Relaxed structures: R-3m RbNdS2(10-14) on F-43m YNiSb(110)

3 cells of RbNdS2(10-14) on 4 of YNiSb(110), with [20-2-1] along [1-10]; the film is strained by +0.3% and −1.3% in the plane and +0.5% along its normal. The learned potential PET-MAD placed the film on the substrate, for up to three pairs of terminations. DFT then relaxed up to 6 Å on each side of the interface, with the rest of the substrate held and the rest of the film rigid, and the same atoms of each slab alone.

The interface (18 Nd, 40 Ni, 18 Rb, 36 S, 40 Sb and 40 Y atoms), relaxed in r2SCAN+rVV10:
192
Lattice="8.9265 0 0 0 12.624 0 0 0 53.76" pbc="T T F"
Sb 2.232 0.065 7.405
Sb 6.695 0.065 7.405
Sb 2.232 6.377 7.405
Sb 6.695 6.377 7.405
Y 2.229 3.201 7.466
Y 6.692 3.201 7.466
Y 2.229 9.513 7.466
Y 6.692 9.513 7.466
Ni 4.46 1.512 7.657
Ni 8.923 1.512 7.657
Ni 4.46 7.824 7.657
Ni 8.923 7.824 7.657
Sb 4.461 3.168 9.692
Sb 8.924 3.168 9.692
Ni 2.231 4.711 9.708
Ni 6.695 4.711 9.708
Y 0.001 6.306 9.715
Y 4.464 6.306 9.715
Sb 4.461 9.48 9.692
Sb 8.924 9.48 9.692
Ni 2.231 11.023 9.708
Ni 6.695 11.023 9.708
Y 0.001 12.618 9.715
Y 4.464 12.618 9.715
Sb 2.232 0 11.941
Sb 6.695 0 11.941
Ni 0 1.578 11.941
Ni 4.463 1.578 11.941
Y 2.232 3.156 11.941
Y 6.695 3.156 11.941
Sb 2.232 6.312 11.941
Sb 6.695 6.312 11.941
Ni 0 7.89 11.941
Ni 4.463 7.89 11.941
Y 2.232 9.468 11.941
Y 6.695 9.468 11.941
Y 0 0 14.173
Y 4.463 0 14.173
Sb 0 3.156 14.173
Sb 4.463 3.156 14.173
Ni 2.232 4.734 14.173
Ni 6.695 4.734 14.173
Y 0 6.312 14.173
Y 4.463 6.312 14.173
Sb 0 9.468 14.173
Sb 4.463 9.468 14.173
Ni 2.232 11.046 14.173
Ni 6.695 11.046 14.173
Sb 2.232 0 16.404
Sb 6.695 0 16.404
Ni 0 1.578 16.404
Ni 4.463 1.578 16.404
Y 2.232 3.156 16.404
Y 6.695 3.156 16.404
Sb 2.232 6.312 16.404
Sb 6.695 6.312 16.404
Ni 0 7.89 16.404
Ni 4.463 7.89 16.404
Y 2.232 9.468 16.404
Y 6.695 9.468 16.404
Y 0 0 18.636
Y 4.463 0 18.636
Sb 0 3.156 18.636
Sb 4.463 3.156 18.636
Ni 2.232 4.734 18.636
Ni 6.695 4.734 18.636
Y 0 6.312 18.636
Y 4.463 6.312 18.636
Sb 0 9.468 18.636
Sb 4.463 9.468 18.636
Ni 2.232 11.046 18.636
Ni 6.695 11.046 18.636
Sb 2.232 0 20.868
Sb 6.695 0 20.868
Ni 0 1.578 20.868
Ni 4.463 1.578 20.868
Y 2.232 3.156 20.868
Y 6.695 3.156 20.868
Sb 2.232 6.312 20.868
Sb 6.695 6.312 20.868
Ni 0 7.89 20.868
Ni 4.463 7.89 20.868
Y 2.232 9.468 20.868
Y 6.695 9.468 20.868
Sb 0.001 3.155 23.1
Sb 4.463 3.153 23.101
Ni 2.234 4.74 23.091
Ni 6.693 4.739 23.09
Y 0.002 6.298 23.121
Y 4.46 6.301 23.126
Sb 0.004 9.461 23.067
Sb 4.462 9.462 23.068
Ni 2.235 11.061 23.068
Ni 6.694 11.066 23.061
Y 0.003 12.62 23.114
Y 4.463 12.623 23.114
Ni 4.467 1.54 25.339
Ni 8.925 1.553 25.304
Y 2.238 3.182 25.342
Y 6.69 3.178 25.334
Ni 4.469 7.834 25.349
Ni 8.922 7.85 25.307
Y 2.241 9.467 25.267
Y 6.691 9.471 25.25
Sb 2.245 0.064 25.373
Sb 6.687 0.062 25.358
Sb 6.687 6.349 25.398
Sb 2.236 6.351 25.416
Ni 2.242 11.029 27.305
Ni 6.704 10.999 27.296
Ni 2.235 4.709 27.411
Sb 8.924 9.561 27.397
Ni 6.684 4.753 27.481
Sb 4.482 9.538 27.467
Sb 4.489 3.192 27.605
Sb 8.903 3.232 27.574
Y 8.909 12.614 27.638
Y 8.886 6.438 27.704
Y 4.482 12.595 27.707
Y 4.485 6.418 27.757
Nd 6.62 9.533 30.128
S 8.505 11.858 30.238
S 8.546 7.296 30.299
Rb 2.182 9.551 30.415
Rb 2.189 1.408 30.523
S 4.704 11.855 30.515
S 4.703 7.273 30.556
Rb 2.17 5.166 30.689
Nd 6.707 5.192 30.686
Nd 6.689 1.314 30.801
S 4.725 3.276 31.039
S 8.562 3.255 30.99
S 6.555 9.596 33.076
S 6.592 1.105 33.546
S 6.6 5.438 33.528
Rb 0.204 7.51 33.588
Nd 4.7 7.484 33.571
Rb 0.223 11.671 33.565
Nd 4.665 11.673 33.585
Nd 4.686 3.294 33.745
S 2.764 9.583 33.843
S 2.76 1.156 33.886
Rb 0.187 3.279 33.942
S 2.759 5.406 33.904
S 4.759 3.252 36.514
S 4.759 7.46 36.514
S 4.759 11.668 36.514
Nd 2.805 1.19 36.738
Rb 7.266 1.194 36.74
Nd 2.805 5.398 36.738
Rb 7.266 5.402 36.74
Nd 2.805 9.606 36.738
Rb 7.266 9.61 36.74
S 0.849 3.342 36.965
S 0.849 7.55 36.965
S 0.849 11.758 36.965
S 2.838 1.148 39.599
S 2.838 5.356 39.599
S 2.838 9.564 39.599
Nd 0.884 3.294 39.823
Rb 5.345 3.298 39.826
Nd 0.884 7.502 39.823
Rb 5.345 7.506 39.826
Nd 0.884 11.71 39.823
Rb 5.345 11.714 39.826
S 7.854 1.238 40.05
S 7.854 5.446 40.05
S 7.854 9.654 40.05
S 0.838 3.312 42.764
S 0.838 7.52 42.764
S 0.838 11.729 42.764
Rb 3.327 1.208 42.955
Nd 7.837 1.21 42.978
Rb 3.327 5.416 42.955
Nd 7.837 5.418 42.978
Rb 3.327 9.624 42.955
Nd 7.837 9.626 42.978
S 5.844 3.314 43.12
S 5.844 7.522 43.12
S 5.844 11.73 43.12
S 7.678 1.213 45.866
Nd 5.679 3.317 45.923
S 7.678 5.421 45.866
Nd 5.679 7.525 45.923
S 7.678 9.629 45.866
Nd 5.679 11.733 45.923
S 3.865 1.212 46.235
Rb 1.302 3.316 46.232
S 3.865 5.42 46.235
Rb 1.302 7.524 46.232
S 3.865 9.628 46.235
Rb 1.302 11.732 46.232

The strained slab of R-3m RbNdS2(10-14) alone (18 Nd, 18 Rb and 36 S atoms), relaxed in r2SCAN+rVV10:
72
Lattice="8.9265 0 0 0 12.624 0 0 0 30.24" pbc="T T F"
Rb 2.181 1.19 7.205
Rb 2.181 5.397 7.205
Rb 2.182 9.606 7.201
S 8.502 3.293 7.254
S 8.501 7.501 7.253
S 8.501 11.709 7.253
Nd 6.713 1.189 7.633
S 4.743 3.292 7.635
Nd 6.713 5.397 7.634
S 4.743 7.5 7.635
Nd 6.712 9.605 7.633
S 4.743 11.709 7.635
S 6.572 1.188 10.359
S 6.572 5.396 10.359
S 6.572 9.604 10.359
Rb 0.207 3.295 10.504
Nd 4.603 3.292 10.48
Rb 0.208 7.503 10.503
Nd 4.603 7.5 10.48
Rb 0.208 11.71 10.501
Nd 4.603 11.708 10.48
S 2.71 1.189 10.697
S 2.71 5.397 10.697
S 2.71 9.605 10.697
S 4.644 3.265 13.356
S 4.644 7.473 13.356
S 4.644 11.681 13.356
Nd 2.691 1.203 13.58
Rb 7.152 1.207 13.582
Nd 2.691 5.411 13.58
Rb 7.152 5.415 13.582
Nd 2.691 9.619 13.58
Rb 7.152 9.623 13.582
S 0.734 3.355 13.807
S 0.734 7.563 13.807
S 0.734 11.771 13.807
S 2.724 1.161 16.441
S 2.724 5.369 16.441
S 2.724 9.577 16.441
Nd 0.77 3.307 16.665
Rb 5.231 3.311 16.668
Nd 0.77 7.515 16.665
Rb 5.231 7.519 16.668
Nd 0.77 11.723 16.665
Rb 5.231 11.727 16.668
S 7.74 1.251 16.892
S 7.74 5.459 16.892
S 7.74 9.667 16.892
S 0.724 3.325 19.605
S 0.724 7.533 19.605
S 0.724 11.741 19.605
Rb 3.213 1.221 19.797
Nd 7.723 1.223 19.82
Rb 3.213 5.429 19.797
Nd 7.723 5.431 19.82
Rb 3.213 9.637 19.797
Nd 7.723 9.639 19.82
S 5.73 3.327 19.962
S 5.73 7.535 19.962
S 5.73 11.743 19.962
S 7.564 1.226 22.708
S 7.564 5.434 22.708
S 7.564 9.642 22.708
Nd 5.564 3.33 22.765
Nd 5.564 7.538 22.765
Nd 5.564 11.746 22.765
S 3.75 1.225 23.077
Rb 1.187 3.329 23.073
S 3.75 5.433 23.077
Rb 1.187 7.537 23.073
S 3.75 9.641 23.077
Rb 1.187 11.745 23.073
